Relaxed structures from a DFT study of SiHF3 adsorbed on Si-terminated NiSi2(111)

They can include metastable forms and reference structures, such as a clean host or a free molecule. Learned potentials proposed many of the starting structures, and made any amorphous part.

A slab (F3HNi36Si73), relaxed in rev-vdW-DF2 with the first 54 atoms held:
113
Lattice="11.5344 0 0 -5.7672 9.9891 0 0 0 30" pbc="T T F"
Si 0 2.22 6
Si 3.845 2.22 6
Si 7.69 2.22 6
Si -1.922 5.55 6
Si 1.922 5.55 6
Si 5.767 5.55 6
Si -3.845 8.879 6
Si 0 8.879 6
Si 3.845 8.879 6
Ni 1.922 1.11 6.785
Ni 5.767 1.11 6.785
Ni 9.612 1.11 6.785
Ni 0 4.44 6.785
Ni 3.845 4.44 6.785
Ni 7.69 4.44 6.785
Ni -1.922 7.769 6.785
Ni 1.922 7.769 6.785
Ni 5.767 7.769 6.785
Si 0 0 7.57
Si 3.845 0 7.57
Si 7.69 0 7.57
Si -1.922 3.33 7.57
Si 1.922 3.33 7.57
Si 5.767 3.33 7.57
Si -3.845 6.659 7.57
Si 0 6.659 7.57
Si 3.845 6.659 7.57
Si 1.922 1.11 9.139
Si 5.767 1.11 9.139
Si 9.612 1.11 9.139
Si 0 4.44 9.139
Si 3.845 4.44 9.139
Si 7.69 4.44 9.139
Si -1.922 7.769 9.139
Si 1.922 7.769 9.139
Si 5.767 7.769 9.139
Ni 0 0 9.924
Ni 3.845 0 9.924
Ni 7.69 0 9.924
Ni -1.922 3.33 9.924
Ni 1.922 3.33 9.924
Ni 5.767 3.33 9.924
Ni -3.845 6.659 9.924
Ni 0 6.659 9.924
Ni 3.845 6.659 9.924
Si 0 2.22 10.709
Si 3.845 2.22 10.709
Si 7.69 2.22 10.709
Si -1.922 5.55 10.709
Si 1.922 5.55 10.709
Si 5.767 5.55 10.709
Si -3.845 8.879 10.709
Si 0 8.879 10.709
Si 3.845 8.879 10.709
Si -1.889 3.31 12.271
Si 1.957 3.31 12.271
Si 5.801 3.31 12.271
Si -3.811 6.64 12.271
Si 0.034 6.64 12.271
Si 3.879 6.64 12.271
Si -5.733 9.969 12.271
Si -1.889 9.969 12.272
Si 1.956 9.969 12.271
Ni 0.037 2.198 13.064
Ni 3.881 2.198 13.065
Ni 7.726 2.198 13.064
Ni -1.886 5.528 13.064
Ni 1.96 5.528 13.064
Ni 5.804 5.528 13.065
Ni -3.808 8.857 13.064
Ni 0.037 8.857 13.065
Ni 3.882 8.857 13.065
Si 0.039 4.417 13.849
Si 1.961 1.086 13.85
Si 5.807 1.087 13.851
Si 9.651 1.087 13.851
Si 3.884 4.417 13.851
Si 7.729 4.417 13.851
Si -1.884 7.747 13.851
Si 1.962 7.746 13.852
Si 5.807 7.747 13.853
Si 0.055 2.186 15.442
Si 3.901 2.187 15.443
Si 7.744 2.187 15.442
Si -1.868 5.518 15.443
Si 1.978 5.518 15.442
Si 5.823 5.518 15.445
Si -3.79 8.846 15.443
Si 0.055 8.847 15.444
Si 3.9 8.847 15.445
Ni 1.978 1.076 16.157
Ni 5.823 1.077 16.159
Ni 9.667 1.077 16.158
Ni 0.055 4.407 16.155
Ni 3.9 4.407 16.159
Ni 7.745 4.407 16.158
Ni -1.868 7.737 16.157
Ni 1.978 7.736 16.16
Ni 5.823 7.737 16.161
Si -1.868 3.297 16.879
Si 1.977 3.295 16.877
Si 5.823 3.297 16.884
Si -3.788 6.627 16.887
Si 0.053 6.628 16.878
Si 3.9 6.627 16.884
Si -5.712 9.958 16.887
Si -1.868 9.956 16.884
Si 1.978 9.957 16.884
H 1.304 5.092 19.909
F 0.069 2.895 19.981
F -1.216 5.123 19.989
Si 0.125 4.41 20.454
F 0.158 4.424 22.039

A slab (F3HNi36Si73), relaxed in rev-vdW-DF2 with the first 54 atoms held:
113
Lattice="11.5344 0 0 -5.7672 9.9891 0 0 0 30" pbc="T T F"
Si 0 2.22 6
Si 3.845 2.22 6
Si 7.69 2.22 6
Si -1.922 5.55 6
Si 1.922 5.55 6
Si 5.767 5.55 6
Si -3.845 8.879 6
Si 0 8.879 6
Si 3.845 8.879 6
Ni 1.922 1.11 6.785
Ni 5.767 1.11 6.785
Ni 9.612 1.11 6.785
Ni 0 4.44 6.785
Ni 3.845 4.44 6.785
Ni 7.69 4.44 6.785
Ni -1.922 7.769 6.785
Ni 1.922 7.769 6.785
Ni 5.767 7.769 6.785
Si 0 0 7.57
Si 3.845 0 7.57
Si 7.69 0 7.57
Si -1.922 3.33 7.57
Si 1.922 3.33 7.57
Si 5.767 3.33 7.57
Si -3.845 6.659 7.57
Si 0 6.659 7.57
Si 3.845 6.659 7.57
Si 1.922 1.11 9.139
Si 5.767 1.11 9.139
Si 9.612 1.11 9.139
Si 0 4.44 9.139
Si 3.845 4.44 9.139
Si 7.69 4.44 9.139
Si -1.922 7.769 9.139
Si 1.922 7.769 9.139
Si 5.767 7.769 9.139
Ni 0 0 9.924
Ni 3.845 0 9.924
Ni 7.69 0 9.924
Ni -1.922 3.33 9.924
Ni 1.922 3.33 9.924
Ni 5.767 3.33 9.924
Ni -3.845 6.659 9.924
Ni 0 6.659 9.924
Ni 3.845 6.659 9.924
Si 0 2.22 10.709
Si 3.845 2.22 10.709
Si 7.69 2.22 10.709
Si -1.922 5.55 10.709
Si 1.922 5.55 10.709
Si 5.767 5.55 10.709
Si -3.845 8.879 10.709
Si 0 8.879 10.709
Si 3.845 8.879 10.709
Si -1.888 3.31 12.271
Si 1.957 3.31 12.271
Si 5.801 3.31 12.271
Si -3.811 6.64 12.271
Si 0.035 6.64 12.271
Si 3.879 6.64 12.271
Si -5.733 9.969 12.271
Si -1.888 9.97 12.271
Si 1.957 9.969 12.271
Ni 0.038 2.199 13.063
Ni 3.882 2.199 13.066
Ni 7.727 2.199 13.064
Ni -1.885 5.528 13.065
Ni 1.96 5.528 13.065
Ni 5.804 5.528 13.064
Ni -3.808 8.858 13.065
Ni 0.037 8.858 13.064
Ni 3.882 8.858 13.064
Si 9.652 1.087 13.849
Si 1.962 1.087 13.852
Si 5.807 1.087 13.851
Si 0.04 4.417 13.851
Si 3.885 4.417 13.853
Si 7.728 4.417 13.85
Si -1.883 7.747 13.851
Si 1.962 7.747 13.851
Si 5.807 7.746 13.85
Si 0.056 2.189 15.441
Si 3.901 2.189 15.445
Si 7.744 2.189 15.443
Si -1.867 5.519 15.443
Si 1.979 5.518 15.445
Si 5.822 5.518 15.443
Si -3.789 8.848 15.444
Si 0.055 8.847 15.443
Si 3.901 8.847 15.443
Ni 1.978 1.079 16.159
Ni 5.823 1.078 16.158
Ni 9.668 1.079 16.155
Ni 0.056 4.408 16.159
Ni 3.901 4.408 16.161
Ni 7.744 4.409 16.157
Ni -1.867 7.738 16.159
Ni 1.978 7.738 16.158
Ni 5.823 7.737 16.157
Si -1.869 3.3 16.876
Si 1.978 3.298 16.884
Si 5.824 3.298 16.887
Si -3.79 6.628 16.884
Si 0.056 6.628 16.884
Si 3.901 6.629 16.886
Si -5.712 9.956 16.878
Si -1.866 9.958 16.884
Si 1.977 9.957 16.879
H -0.643 1.885 19.893
F 8.371 1.875 19.973
F 3.926 9.66 19.996
Si 9.723 1.192 20.447
F 9.756 1.23 22.031

A slab (F3HNi36Si73), relaxed in rev-vdW-DF2 with the first 54 atoms held:
113
Lattice="11.5344 0 0 -5.7672 9.9891 0 0 0 30" pbc="T T F"
Si 0 2.22 6
Si 3.845 2.22 6
Si 7.69 2.22 6
Si -1.922 5.55 6
Si 1.922 5.55 6
Si 5.767 5.55 6
Si -3.845 8.879 6
Si 0 8.879 6
Si 3.845 8.879 6
Ni 1.922 1.11 6.785
Ni 5.767 1.11 6.785
Ni 9.612 1.11 6.785
Ni 0 4.44 6.785
Ni 3.845 4.44 6.785
Ni 7.69 4.44 6.785
Ni -1.922 7.769 6.785
Ni 1.922 7.769 6.785
Ni 5.767 7.769 6.785
Si 0 0 7.57
Si 3.845 0 7.57
Si 7.69 0 7.57
Si -1.922 3.33 7.57
Si 1.922 3.33 7.57
Si 5.767 3.33 7.57
Si -3.845 6.659 7.57
Si 0 6.659 7.57
Si 3.845 6.659 7.57
Si 1.922 1.11 9.139
Si 5.767 1.11 9.139
Si 9.612 1.11 9.139
Si 0 4.44 9.139
Si 3.845 4.44 9.139
Si 7.69 4.44 9.139
Si -1.922 7.769 9.139
Si 1.922 7.769 9.139
Si 5.767 7.769 9.139
Ni 0 0 9.924
Ni 3.845 0 9.924
Ni 7.69 0 9.924
Ni -1.922 3.33 9.924
Ni 1.922 3.33 9.924
Ni 5.767 3.33 9.924
Ni -3.845 6.659 9.924
Ni 0 6.659 9.924
Ni 3.845 6.659 9.924
Si 0 2.22 10.709
Si 3.845 2.22 10.709
Si 7.69 2.22 10.709
Si -1.922 5.55 10.709
Si 1.922 5.55 10.709
Si 5.767 5.55 10.709
Si -3.845 8.879 10.709
Si 0 8.879 10.709
Si 3.845 8.879 10.709
Si -1.888 3.31 12.271
Si 1.957 3.31 12.271
Si 5.801 3.31 12.271
Si -3.81 6.64 12.271
Si 0.034 6.64 12.271
Si 3.879 6.64 12.271
Si -5.733 9.97 12.271
Si -1.889 9.97 12.271
Si 1.956 9.97 12.271
Ni 0.037 2.199 13.064
Ni 3.881 2.198 13.065
Ni 7.726 2.199 13.065
Ni -1.885 5.528 13.065
Ni 1.959 5.528 13.064
Ni 5.804 5.528 13.064
Ni -3.808 8.858 13.065
Ni 0.036 8.858 13.064
Ni 3.882 8.858 13.064
Si 1.962 7.747 13.849
Si 1.962 1.087 13.853
Si 5.806 1.087 13.851
Si 9.652 1.088 13.85
Si 0.04 4.417 13.851
Si 3.884 4.417 13.851
Si 7.729 4.417 13.851
Si -1.883 7.747 13.851
Si 5.807 7.747 13.851
Si 0.056 2.188 15.443
Si 3.9 2.188 15.445
Si 7.745 2.189 15.443
Si -1.867 5.518 15.443
Si 1.978 5.517 15.443
Si 5.824 5.517 15.442
Si -3.789 8.848 15.445
Si 0.055 8.848 15.441
Si 3.901 8.848 15.443
Ni 1.978 1.078 16.161
Ni 5.822 1.078 16.159
Ni 9.668 1.079 16.157
Ni 0.056 4.407 16.157
Ni 3.9 4.408 16.158
Ni 7.745 4.408 16.159
Ni -1.867 7.738 16.159
Ni 1.978 7.737 16.155
Ni 5.823 7.737 16.158
Si -1.866 3.298 16.884
Si 1.978 3.3 16.886
Si 5.822 3.298 16.884
Si -3.79 6.628 16.884
Si 0.056 6.626 16.878
Si 3.901 6.627 16.878
Si -5.713 9.957 16.887
Si -1.867 9.957 16.884
Si 1.98 9.958 16.877
H 0.767 8.48 19.914
F 1.994 6.279 19.981
F 3.287 8.502 19.967
Si 1.949 7.796 20.449
F 1.933 7.815 22.034

A slab (F3HNi36Si73), relaxed in rev-vdW-DF2 with the first 54 atoms held:
113
Lattice="11.5344 0 0 -5.7672 9.9891 0 0 0 30" pbc="T T F"
Si 0 2.22 6
Si 3.845 2.22 6
Si 7.69 2.22 6
Si -1.922 5.55 6
Si 1.922 5.55 6
Si 5.767 5.55 6
Si -3.845 8.879 6
Si 0 8.879 6
Si 3.845 8.879 6
Ni 1.922 1.11 6.785
Ni 5.767 1.11 6.785
Ni 9.612 1.11 6.785
Ni 0 4.44 6.785
Ni 3.845 4.44 6.785
Ni 7.69 4.44 6.785
Ni -1.922 7.769 6.785
Ni 1.922 7.769 6.785
Ni 5.767 7.769 6.785
Si 0 0 7.57
Si 3.845 0 7.57
Si 7.69 0 7.57
Si -1.922 3.33 7.57
Si 1.922 3.33 7.57
Si 5.767 3.33 7.57
Si -3.845 6.659 7.57
Si 0 6.659 7.57
Si 3.845 6.659 7.57
Si 1.922 1.11 9.139
Si 5.767 1.11 9.139
Si 9.612 1.11 9.139
Si 0 4.44 9.139
Si 3.845 4.44 9.139
Si 7.69 4.44 9.139
Si -1.922 7.769 9.139
Si 1.922 7.769 9.139
Si 5.767 7.769 9.139
Ni 0 0 9.924
Ni 3.845 0 9.924
Ni 7.69 0 9.924
Ni -1.922 3.33 9.924
Ni 1.922 3.33 9.924
Ni 5.767 3.33 9.924
Ni -3.845 6.659 9.924
Ni 0 6.659 9.924
Ni 3.845 6.659 9.924
Si 0 2.22 10.709
Si 3.845 2.22 10.709
Si 7.69 2.22 10.709
Si -1.922 5.55 10.709
Si 1.922 5.55 10.709
Si 5.767 5.55 10.709
Si -3.845 8.879 10.709
Si 0 8.879 10.709
Si 3.845 8.879 10.709
Si -1.888 3.31 12.271
Si 1.957 3.31 12.271
Si 5.801 3.31 12.271
Si -3.81 6.64 12.271
Si 0.035 6.64 12.271
Si 3.879 6.64 12.271
Si -5.733 9.969 12.271
Si -1.888 9.969 12.271
Si 1.957 9.969 12.271
Ni 0.037 2.198 13.064
Ni 3.882 2.198 13.065
Ni 7.727 2.198 13.064
Ni -1.885 5.528 13.064
Ni 1.96 5.528 13.065
Ni 5.804 5.528 13.064
Ni -3.808 8.858 13.065
Ni 0.038 8.858 13.065
Ni 3.882 8.858 13.065
Si 7.729 4.417 13.849
Si 1.962 1.087 13.851
Si 5.807 1.087 13.851
Si 9.652 1.087 13.851
Si 0.04 4.417 13.851
Si 3.884 4.417 13.851
Si -1.883 7.747 13.851
Si 1.962 7.746 13.853
Si 5.807 7.747 13.851
Si 0.057 2.187 15.443
Si 3.9 2.187 15.443
Si 7.746 2.187 15.442
Si -1.866 5.518 15.442
Si 1.978 5.518 15.444
Si 5.822 5.518 15.442
Si -3.789 8.848 15.443
Si 0.056 8.847 15.444
Si 3.9 8.847 15.444
Ni 1.979 1.078 16.159
Ni 5.823 1.077 16.158
Ni 9.668 1.077 16.158
Ni 0.056 4.407 16.158
Ni 3.901 4.407 16.158
Ni 7.746 4.407 16.155
Ni -1.866 7.737 16.158
Ni 1.978 7.737 16.161
Ni 5.823 7.737 16.158
Si -1.866 3.297 16.877
Si 1.978 3.298 16.883
Si 5.823 3.297 16.878
Si -3.789 6.628 16.877
Si 0.055 6.626 16.885
Si 3.902 6.627 16.886
Si -5.712 9.957 16.883
Si -1.866 9.957 16.883
Si 1.978 9.958 16.885
F 7.741 2.93 20.011
F -2.494 5.155 20
F 6.464 5.168 19.998
Si 7.748 4.42 20.554
H 7.747 4.429 22.021
